Relaxed structures from a DFT study of these cases:
- an O vacancy with added N near the interface of amorphous SiO2 on amorphous InGaZnO4
- an O vacancy near the interface of amorphous SiO2 on amorphous InGaZnO4

They can include metastable forms and reference structures, such as a clean host or a free molecule. Learned potentials proposed many of the starting structures, and made any amorphous part.

A periodic cell (Ga20In20NO149Si35Zn20, charge -1), relaxed in HSE06:
245
Lattice="11 0 0 0 11 0 0 0 26.3236" pbc="T T T"
Si 9.307 10.066 0.088
O 7.618 9.96 0.163
O 9.747 0.543 0.375
O 6.718 1.892 0.397
O 4.649 3.757 0.548
O 1.546 7.495 0.524
Zn 8.843 2.144 0.601
Zn 0.431 5.798 0.608
Ga 6.277 0.155 0.718
O 2.179 2.508 0.722
O 2.165 10.477 0.806
In 5.391 5.791 0.925
O 9.524 6.047 0.991
O 6.654 7.441 1.11
O 9.984 9.04 1.169
In 8.619 7.591 1.893
Ga 0.92 8.694 1.947
Zn 2.976 3.876 2.002
In 1.913 1.005 2.203
O 9.03 3.208 2.189
O 1.034 4.722 2.197
O 6.048 10.762 2.468
O 4.307 5.386 2.67
O 2.702 8.453 2.849
Zn 4.62 9.373 2.763
Ga 10.672 3.593 2.871
O 10.945 7.466 3.094
O 0.749 10.244 3.111
O 5.976 2.815 3.179
O 0.413 1.977 3.28
O 3.509 10.924 3.345
O 3.107 2.519 3.448
Zn 7.845 2.482 3.499
O 8.155 8.544 3.659
Ga 5.54 4.485 3.801
Zn 3.644 6.975 3.755
O 7.004 5.586 3.92
Zn 0.77 5.889 3.943
Zn 7.395 10.288 3.878
In 5.029 1.185 4.027
Ga 2.231 9.852 4.172
O 8.548 0.818 4.255
O 5.13 8.174 4.259
O 10.339 4.505 4.495
In 10.638 0.606 4.655
In 9.935 8.16 4.792
O 2.41 6.117 4.936
Zn 6.824 7.373 4.869
Ga 2.57 2.196 5.197
O 6.109 10.838 5.25
O 1.754 0.546 5.388
In 8.387 4.923 5.396
O 4.753 4.561 5.459
O 7.293 3.131 5.563
O 2.652 8.995 5.706
O 10.612 9.816 5.708
O 8.577 6.937 5.81
O 4.273 1.887 5.918
Zn 5.02 9.283 5.991
O 0.185 6.989 6.09
O 1.864 3.563 6.237
O 10.13 1.855 6.298
Zn 10.88 3.653 6.343
Ga 3.147 4.971 6.299
In 7.96 1.262 6.386
Ga 1.882 7.524 6.526
Ga 5.621 3.483 6.748
O 6.217 7.921 6.951
O 9.457 4.769 7.265
In 2.014 10.475 7.26
O 8.203 10.458 7.337
O 2.994 6.378 7.449
Ga 10.017 6.601 7.512
O 6.146 1.799 7.613
O 6.602 4.871 7.641
Zn 10.062 9.799 7.593
O 4.23 10.141 7.581
Ga 4.512 0.954 7.687
O 3.993 3.894 7.91
Ga 7.515 8.844 7.873
O 2.742 1.274 8.155
O 9.21 8.109 8.221
O 1.565 8.606 8.161
Zn 10.385 1.646 8.348
O 8.502 2.191 8.433
Zn 5.679 6.612 8.391
O 0.326 10.972 8.428
Ga 2.409 3.022 8.501
Ga 7.945 3.986 8.606
O 0.569 3.251 8.74
O 0.36 6.139 8.777
Ga 6.816 1.419 9.44
In 2.272 6.972 9.409
O 4.335 7.643 9.502
O 6.836 9.168 9.556
O 5.017 0.709 9.684
Ga 10.762 4.663 9.668
In 4.755 9.613 9.762
O 6.622 3.257 9.905
Zn 4.85 4.111 9.869
O 8.927 4.864 9.9
Zn 0.932 9.673 10.02
O 3.134 3.022 10.276
O 6.22 6.039 10.386
O 3.454 5.568 10.573
O 2.854 10.14 10.753
O 10.311 10.374 10.829
O 7.695 0.677 10.864
In 8.411 9.464 10.929
In 3.147 1.129 11.045
O 1.395 8.006 11.09
Ga 7.923 5.907 11.177
O 0.517 4.974 11.317
Ga 4.754 6.733 11.313
O 9.774 2.53 11.436
Zn 2.34 4.296 11.537
N 8.932 7.4 11.593
Ga 10.568 0.903 11.833
In 7.741 2.669 11.78
O 1.272 1.6 11.992
O 4.742 8.49 12.062
In 10.97 6.972 12.235
O 5.721 2.512 12.34
O 7.593 4.647 12.519
Zn 10.546 3.868 12.63
In 2.668 8.876 12.756
O 7.518 9.533 12.837
O 3.601 1.19 13.099
O 4.569 5.716 13.066
O 9.939 0.063 13.413
O 2.2 6.865 13.389
O 2.46 4.179 13.467
Zn 8.476 7.901 13.484
Ga 5.75 9.228 13.539
Zn 7.898 0.248 13.633
Si 5.12 1.588 13.556
O 5.899 0.175 13.705
O 10.249 5.519 13.655
O 10.4 8.4 13.749
O 1.374 10.144 13.76
In 5.999 4.268 13.867
Si 3.119 5.634 13.892
In 1.888 2.082 14.001
O 8.226 2.122 13.994
O 10.854 2.706 14.164
Si 10.836 9.892 14.154
O 6.653 7.808 14.45
O 4.081 9.232 14.527
O 5.144 2.61 14.776
Si 9.454 2.565 14.975
Si 9.76 5.473 15.185
O 8.664 6.659 15.441
O 9.082 4.046 15.53
O 6.361 5.338 15.518
O 3.426 5.648 15.485
Si 7.022 6.758 15.635
O 10.386 10.075 15.721
O 2.113 2.001 15.975
O 0.034 5.682 16.145
Si 4.062 9.695 16.089
O 9.686 1.575 16.229
O 5.378 10.601 16.314
O 2.752 10.51 16.538
O 7.899 10.765 16.528
Si 9.499 0.03 16.66
Si 3.598 5.129 17.008
Si 2.477 1.001 17.145
O 4.393 3.75 17.082
O 6.672 7.396 17.08
O 4.233 8.455 17.096
Si 6.512 0.194 17.268
O 6.314 1.793 17.414
O 2.1 4.968 17.633
Si 0.582 5.516 17.632
Si 4.961 2.533 17.941
Si 5.27 7.501 17.875
O 3.79 1.426 18.015
O 4.455 6.119 17.971
O 1.286 0.94 18.239
O 9.939 10.777 18.188
O 0.558 7 18.29
O 10.607 4.551 18.503
O 6.448 10.557 18.758
Si 10.935 0.712 19.052
O 10.096 2.072 19.303
O 5.722 8.088 19.33
O 5.348 3.09 19.422
O 2.59 8.123 19.607
Si 1.152 7.387 19.722
Si 10.35 3.583 19.765
Si 5.856 9.608 19.906
O 4.335 9.966 20.355
O 0.282 0.03 20.468
O 3.117 3.993 20.467
O 0.162 8.395 20.506
O 1.361 6.038 20.573
O 0.649 3.535 20.711
Si 4.7 3.838 20.674
O 9.111 4.107 20.692
O 5.252 5.351 20.872
Si 3.324 8.826 20.871
Si 1.776 4.586 21.107
Si 0.606 9.721 21.334
O 6.721 9.766 21.253
O 4.041 7.653 21.744
O 2.173 9.575 21.723
O 4.975 2.994 22.023
Si 5.006 6.402 22.071
Si 8.822 3.956 22.273
O 6.472 6.95 22.418
O 7.549 3.01 22.528
O 1.914 4.744 22.7
O 10.822 9.807 22.721
O 8.895 8.024 22.829
Si 6.754 10.348 22.777
O 6.08 0.815 22.88
Si 6.117 2.413 22.994
O 10.151 3.424 23.014
O 8.527 5.4 22.998
O 8.334 10.588 23.091
Si 7.848 6.869 23.21
O 4.367 5.57 23.333
Si 9.428 9.454 23.405
O 6.102 9.341 23.831
Si 2.917 5.076 23.903
O 5.789 2.88 24.511
Si 10.564 3.457 24.584
O 2.366 6.361 24.735
O 0.736 2.378 24.832
O 2.964 3.711 24.785
O 7.58 6.909 24.815
O 9.682 9.386 24.987
O 2.985 0.94 25.091
O 2.829 9.095 25.078
O 10.886 4.949 25.171
O 9.138 3.187 25.34
Si 2.249 2.38 25.43
In 8.695 5.273 25.645
In 6.184 8.448 25.634
Si 2.748 7.591 25.72
Si 3.171 10.499 25.872
Si 5.952 3.211 26.085
O 4.299 7.288 26.2
O 6.873 4.552 26.308
O 4.778 10.325 26.3

A periodic cell (Ga20In20NO149Si35Zn20, charge -1), relaxed in HSE06:
245
Lattice="11 0 0 0 11 0 0 0 26.3236" pbc="T T T"
O 7.623 9.942 0.103
Si 9.314 10.029 0.061
O 9.756 0.51 0.313
O 6.743 1.895 0.344
O 4.656 3.758 0.537
O 1.537 7.494 0.501
Zn 8.888 2.12 0.593
Zn 0.449 5.772 0.632
Ga 6.315 0.163 0.66
O 2.202 2.507 0.716
O 2.194 10.493 0.786
In 5.395 5.791 0.9
O 9.539 6.031 0.974
O 6.649 7.448 1.128
O 9.97 9.024 1.174
In 8.632 7.552 1.895
Ga 0.948 8.66 1.947
Zn 3.012 3.878 2.008
In 1.989 1.008 2.201
O 9.114 3.18 2.159
O 1.088 4.717 2.214
O 6.137 10.754 2.41
Zn 4.685 9.359 2.628
O 4.366 5.389 2.669
O 2.77 8.43 2.772
Ga 10.73 3.567 2.891
O 6.083 2.834 3.069
O 0.007 7.436 3.099
O 0.832 10.237 3.072
O 0.518 1.974 3.306
O 3.616 10.909 3.301
O 3.211 2.512 3.44
Zn 7.962 2.448 3.5
Zn 3.704 6.985 3.739
O 8.216 8.478 3.687
Zn 7.545 10.281 3.74
Ga 5.618 4.467 3.758
In 5.134 1.221 3.937
O 7.09 5.543 3.988
Zn 0.806 5.847 4.008
O 8.744 0.734 4.145
O 5.219 8.196 4.145
Ga 2.327 9.823 4.1
O 10.366 4.459 4.508
In 10.775 0.538 4.651
Zn 6.886 7.333 4.834
In 9.987 8.101 4.815
O 2.52 6.078 4.964
O 6.314 10.928 5.139
Ga 2.729 2.2 5.219
O 1.901 0.547 5.374
O 7.392 2.876 5.435
O 4.872 4.494 5.429
In 8.278 4.815 5.611
O 2.758 8.928 5.59
Zn 5.191 9.453 5.727
O 10.892 9.702 5.664
O 4.446 1.868 5.891
O 8.666 6.865 5.904
O 0.278 6.86 6.019
Zn 10.986 3.582 6.222
In 8.056 1.085 6.32
O 10.249 1.768 6.311
O 1.996 3.55 6.278
Ga 3.335 4.961 6.342
Ga 1.966 7.474 6.405
Ga 5.672 3.239 6.662
O 6.306 8.028 6.774
O 8.486 10.233 7.046
In 2.156 10.411 7.18
O 9.625 4.623 7.297
O 6.887 4.495 7.395
O 3.278 6.519 7.402
O 4.311 9.98 7.408
Ga 10.119 6.484 7.459
Zn 10.326 9.624 7.557
O 6.246 1.555 7.697
Ga 7.717 8.722 7.75
Ga 4.668 0.673 7.945
O 4.113 3.908 7.875
Zn 4.808 7.707 7.892
O 1.601 8.524 7.992
O 2.924 1.19 8.198
O 9.379 8 8.25
Zn 10.554 1.578 8.308
O 0.498 10.887 8.44
O 8.632 2.004 8.501
Ga 2.583 2.961 8.53
Ga 8.105 3.833 8.591
O 0.495 6.008 8.685
O 0.735 3.143 8.877
In 2.203 7.051 9.412
O 7.13 9.317 9.391
Ga 6.976 1.348 9.489
Zn 5.049 4.289 9.734
Ga 10.834 4.606 9.669
O 4.295 7.929 9.69
O 5.158 0.504 9.856
O 6.755 3.192 9.903
O 8.965 4.898 9.873
Zn 1.065 9.908 10.129
O 3.448 3.053 10.244
O 3.312 5.637 10.513
O 6.134 5.937 10.548
In 5.323 9.512 10.512
In 8.63 9.511 10.86
O 10.417 10.625 10.894
O 7.792 0.691 11.035
O 1.275 8.103 10.986
Ga 7.913 5.928 11.135
In 3.389 1.235 11.189
O 2.764 10.293 11.169
O 0.516 5.072 11.322
O 9.838 2.691 11.448
Ga 4.624 6.635 11.363
Zn 2.308 4.167 11.458
N 8.952 7.456 11.625
Ga 10.821 1.178 11.789
O 1.466 2.046 11.836
In 7.784 2.768 11.794
O 6.728 9.393 12.124
O 5.73 2.382 12.342
In 10.998 7.032 12.279
O 4.451 8.304 12.266
O 7.63 4.707 12.564
Zn 10.552 4.053 12.674
In 2.447 8.838 12.761
Zn 7.648 0.208 13.083
O 4.5 5.624 13.07
Zn 8.102 8.08 13.239
O 3.587 1.25 13.314
O 2.12 6.773 13.295
O 9.051 9.87 13.327
O 2.396 4.143 13.439
O 0.195 0.451 13.525
O 0.468 8.834 13.589
Ga 5.461 9.259 13.61
Si 5.144 1.608 13.662
O 10.159 5.702 13.699
O 5.861 0.135 13.813
O 8.338 1.954 13.813
In 6.029 4.353 13.893
Si 3.036 5.576 13.863
In 1.754 2.146 14.022
Si 10.516 10.068 14.022
O 10.798 2.972 14.251
O 6.655 8.11 14.512
O 3.801 9.343 14.582
O 5.36 2.665 14.83
Si 9.358 2.608 14.899
Si 9.59 5.512 15.191
O 8.798 4.089 15.353
O 6.195 5.606 15.441
O 3.301 5.66 15.462
O 8.574 6.755 15.503
O 10.198 10.129 15.616
Si 6.954 6.957 15.661
O 2.096 2.115 15.988
O 9.551 1.635 16.176
O 10.844 5.579 16.193
Si 3.866 9.777 16.161
O 5.208 10.648 16.357
Si 9.356 0.086 16.61
O 2.565 10.604 16.609
O 7.77 10.782 16.59
Si 3.502 5.146 16.98
O 4.348 3.793 17.052
O 6.532 7.562 17.092
O 4.048 8.51 17.129
Si 2.371 1.129 17.186
Si 6.383 0.215 17.293
O 6.223 1.816 17.427
O 2.011 4.944 17.608
Si 0.483 5.465 17.646
Si 4.891 2.586 17.945
O 4.349 6.158 17.931
Si 5.119 7.565 17.884
O 3.698 1.501 18.055
O 9.902 10.817 18.102
O 1.165 1.142 18.256
O 0.486 6.959 18.288
O 10.54 4.497 18.539
O 6.3 10.584 18.784
Si 10.835 0.742 19.036
O 9.943 2.046 19.388
O 5.311 3.156 19.405
O 5.572 8.113 19.351
O 2.517 8.083 19.637
Si 1.077 7.343 19.725
Si 10.278 3.554 19.815
Si 5.735 9.629 19.936
O 4.22 9.981 20.404
O 0.236 10.975 20.388
O 3.067 3.969 20.473
O 0.077 8.348 20.501
O 1.278 5.987 20.565
O 0.604 3.477 20.724
Si 4.655 3.862 20.674
O 9.071 4.139 20.74
O 5.175 5.385 20.854
Si 3.236 8.807 20.903
Si 1.72 4.547 21.114
Si 0.517 9.693 21.302
O 6.634 9.769 21.262
O 2.068 9.534 21.742
O 3.986 7.661 21.781
O 4.972 3.009 22.005
Si 4.959 6.409 22.079
Si 8.796 3.94 22.318
O 6.438 6.926 22.418
O 7.542 2.967 22.547
O 1.877 4.731 22.703
O 10.713 9.841 22.667
O 8.851 7.997 22.814
Si 6.668 10.333 22.795
O 6.014 0.81 22.893
Si 6.088 2.409 22.995
O 10.148 3.421 23.023
O 8.481 5.37 23.066
O 8.242 10.547 23.142
Si 7.805 6.852 23.227
O 4.338 5.554 23.329
Si 9.366 9.429 23.402
O 5.995 9.318 23.825
Si 2.887 5.073 23.9
O 5.757 2.899 24.498
Si 10.576 3.441 24.592
O 2.35 6.373 24.712
O 0.745 2.357 24.83
O 2.952 3.715 24.784
O 7.551 6.918 24.829
O 9.691 9.327 24.969
O 3.013 0.945 25.07
O 2.837 9.099 25.063
O 10.908 4.929 25.18
O 9.145 3.176 25.335
Si 2.26 2.373 25.427
In 8.708 5.262 25.63
In 6.168 8.443 25.636
Si 2.742 7.596 25.704
Si 3.189 10.503 25.853
Si 5.958 3.216 26.07
O 4.292 7.282 26.184
O 6.878 4.559 26.284
O 4.792 10.317 26.302

A periodic cell (Ga20In20O150Si35Zn20), relaxed in r2SCAN:
245
Lattice="11 0 0 0 11 0 0 0 26.3236" pbc="T T T"
O 4.824 10.359 0.004
O 7.688 10.028 0.144
Si 9.38 10.082 0.064
O 9.889 0.552 0.314
O 6.818 1.947 0.437
Zn 8.951 2.127 0.46
Zn 0.522 5.853 0.52
O 1.608 7.541 0.476
O 4.709 3.742 0.606
Ga 6.344 0.201 0.712
O 2.177 2.52 0.687
O 2.179 10.458 0.766
In 5.47 5.853 0.954
O 9.625 6.075 0.973
O 10.058 9.065 1.147
O 6.694 7.538 1.153
Zn 3.072 3.908 1.92
In 8.695 7.605 1.913
Ga 0.983 8.757 1.88
O 9.19 3.298 1.977
O 1.192 4.796 2.097
In 1.971 1.019 2.162
O 6.123 10.856 2.477
Ga 10.826 3.65 2.711
O 4.342 5.448 2.679
Zn 4.699 9.412 2.684
O 2.771 8.49 2.817
O 0.032 7.512 3.057
O 0.794 10.285 3.095
Zn 8.014 2.465 3.184
O 0.514 2.053 3.262
O 3.584 10.963 3.287
O 3.245 2.575 3.389
O 6.194 2.922 3.361
Zn 3.753 7.056 3.746
O 8.262 8.648 3.659
Ga 5.605 4.601 3.8
O 7.064 5.732 3.774
Zn 0.932 5.959 3.817
Zn 7.479 10.364 3.845
In 5.09 1.265 3.976
Ga 2.308 9.889 4.121
O 8.608 0.939 4.186
O 10.494 4.562 4.34
O 5.221 8.291 4.251
In 10.688 0.665 4.623
Zn 6.933 7.502 4.849
In 10.064 8.235 4.777
O 2.489 6.215 4.949
Ga 2.618 2.258 5.115
In 8.558 5.025 5.075
O 1.799 0.615 5.32
O 6.251 10.996 5.273
O 4.837 4.674 5.474
O 2.747 9.089 5.691
O 10.722 9.895 5.75
O 8.667 6.99 5.761
O 4.307 1.941 5.886
O 7.454 3.42 6.048
Zn 5.137 9.407 5.956
O 0.311 7.083 6.119
O 1.866 3.61 6.157
Zn 10.918 3.635 6.162
In 7.887 1.256 6.342
O 10.112 1.876 6.307
Ga 3.168 5.004 6.265
Ga 2.033 7.589 6.499
Ga 5.609 3.594 6.811
O 6.279 8.016 6.917
O 9.598 4.85 7.062
In 1.954 10.515 7.181
O 3.285 6.496 7.415
O 8.178 10.48 7.408
Ga 10.133 6.657 7.495
Ga 4.502 0.985 7.626
Zn 10.028 9.853 7.572
O 4.348 10.155 7.601
O 6.079 1.911 7.685
O 3.866 3.933 7.832
O 6.421 4.969 7.938
Ga 8.137 4.054 7.977
Zn 5.334 6.686 7.999
Ga 7.568 8.813 7.981
O 2.736 1.25 8.103
O 1.73 8.627 8.193
Zn 10.333 1.65 8.329
O 9.301 8.127 8.252
O 8.441 2.239 8.464
Ga 2.328 2.979 8.467
O 0.313 10.977 8.45
O 0.519 3.202 8.811
O 0.472 6.074 8.754
In 2.363 6.935 9.409
Ga 6.804 1.643 9.461
O 8.896 4.754 9.611
O 4.515 7.585 9.639
Zn 4.672 4.179 9.695
Ga 10.758 4.672 9.692
O 6.969 9.135 9.708
In 4.865 9.631 9.708
O 5.047 0.747 9.756
Zn 1.033 9.669 9.937
O 6.398 3.381 10.122
O 3.166 3.014 10.182
Ga 7.465 4.74 10.747
O 3.467 5.527 10.66
O 7.625 0.636 10.797
O 2.898 10.171 10.91
O 1.424 7.962 11.025
In 8.563 9.775 10.977
O 10.555 10.467 10.958
In 3.399 1.183 11.129
O 6.554 6.217 11.288
O 9.386 6.91 11.251
O 0.398 4.918 11.425
Ga 4.785 6.679 11.423
Zn 2.191 4.071 11.536
O 9.774 2.411 11.582
Ga 10.965 1.049 11.781
O 1.527 2.012 11.88
O 8.836 8.018 12.132
In 7.855 2.031 12.264
O 4.657 8.38 12.315
O 5.724 2.304 12.434
In 0.177 6.927 12.406
O 7.843 4.198 12.536
Zn 10.152 4.017 12.67
In 2.508 8.861 12.675
Zn 7.893 6.452 12.801
O 4.525 5.552 13.145
O 9.021 10.271 13.244
O 3.573 1.066 13.33
O 2.177 6.771 13.395
O 2.394 4.116 13.525
O 0.419 8.821 13.53
O 0.375 0.417 13.568
Si 5.109 1.443 13.69
O 9.848 5.805 13.743
O 5.949 10.983 13.676
In 5.995 4.165 13.811
Ga 5.384 9.174 13.797
Si 3.075 5.533 13.932
Si 10.501 10.098 13.942
In 1.717 2.128 14.056
O 8.253 1.846 14.336
O 10.717 3.021 14.272
O 6.827 6.011 14.42
Zn 7.706 10.812 14.514
O 6.874 8.597 14.723
O 3.771 9.314 14.711
O 5.342 2.497 14.889
Si 9.405 2.679 15.151
Si 9.595 5.604 15.345
O 3.412 5.655 15.529
Si 7.157 7.171 15.5
O 8.836 4.161 15.603
O 10.164 10.166 15.566
O 8.719 6.883 15.876
O 2.14 2.171 16.02
O 0.008 5.587 16.118
Si 3.905 9.824 16.261
O 5.285 10.711 16.347
O 9.785 1.706 16.405
O 7.865 10.897 16.546
Si 9.521 0.133 16.684
O 2.623 10.667 16.713
O 6.306 7.109 16.854
O 4.533 3.872 17.077
Si 3.513 5.116 17.052
Si 2.416 1.209 17.241
Si 6.443 0.264 17.329
O 4.15 8.595 17.252
O 6.317 1.855 17.488
O 2.029 4.79 17.618
Si 0.541 5.428 17.626
Si 5.122 7.48 17.887
Si 4.984 2.64 18.003
O 3.764 1.588 18.08
O 4.192 6.184 18.07
O 10.01 10.769 18.162
O 1.216 1.213 18.318
O 0.594 6.923 18.261
O 10.521 4.496 18.474
O 6.46 10.539 18.756
Si 10.893 0.776 19.101
O 5.813 8.044 19.253
O 9.943 2.054 19.396
O 5.398 3.173 19.47
O 2.597 8.067 19.612
Si 1.147 7.349 19.708
Si 10.288 3.579 19.786
Si 5.879 9.553 19.898
O 4.346 9.91 20.282
O 3.121 4.011 20.445
O 0.163 8.401 20.446
O 0.286 0.036 20.462
O 1.307 6.013 20.589
O 0.646 3.505 20.652
Si 4.7 3.888 20.721
O 9.088 4.186 20.701
O 5.254 5.4 20.88
Si 3.322 8.807 20.863
Si 1.761 4.558 21.102
O 6.732 9.729 21.241
Si 0.608 9.712 21.308
O 2.179 9.585 21.686
O 4.058 7.676 21.764
O 4.96 3.036 22.064
Si 5.025 6.427 22.105
Si 8.819 3.99 22.287
O 6.489 6.975 22.444
O 7.549 3.034 22.528
O 1.933 4.7 22.695
O 10.839 9.796 22.698
O 6.091 0.829 22.806
O 8.908 8.034 22.797
Si 6.771 10.359 22.76
O 10.193 3.457 22.944
Si 6.123 2.423 23.003
O 8.532 5.415 23.048
O 8.354 10.603 23.062
Si 7.866 6.896 23.241
O 4.39 5.567 23.341
Si 9.442 9.459 23.386
O 6.11 9.375 23.825
Si 2.933 5.078 23.9
O 5.81 2.835 24.54
Si 10.616 3.478 24.516
O 2.382 6.389 24.688
O 0.781 2.385 24.752
O 3.012 3.728 24.799
O 7.625 6.966 24.846
O 2.915 9.116 25.026
O 9.709 9.376 24.962
O 3.032 0.951 25.07
O 10.949 4.958 25.124
O 9.165 3.204 25.233
Si 2.277 2.385 25.399
In 8.754 5.289 25.649
In 6.225 8.495 25.647
Si 2.811 7.612 25.675
Si 3.218 10.509 25.851
Si 6 3.233 26.1
O 4.357 7.29 26.15
O 6.899 4.596 26.265
